Relaxed crystal structures

SnTe (P63mc), relaxed in r2SCAN+rVV10:
{"group": "P6_3mc", "cell": {"a": 4.399, "c": 15.651}, "sites": [["Te", "2a", 0, 0, 0], ["Sn", "2b", "1/3", "2/3", 0.6071], ["Te", "2b", "1/3", "2/3", 0.2551], ["Sn", "2b", "1/3", "2/3", 0.8624]]}

SnPo (R3m), relaxed in r2SCAN+rVV10:
{"group": "R3m", "cell": {"a": 4.559, "c": 11.433}, "sites": [["Sn", "3a", 0, 0, 0], ["Po", "3a", 0, 0, 0.5199]]}
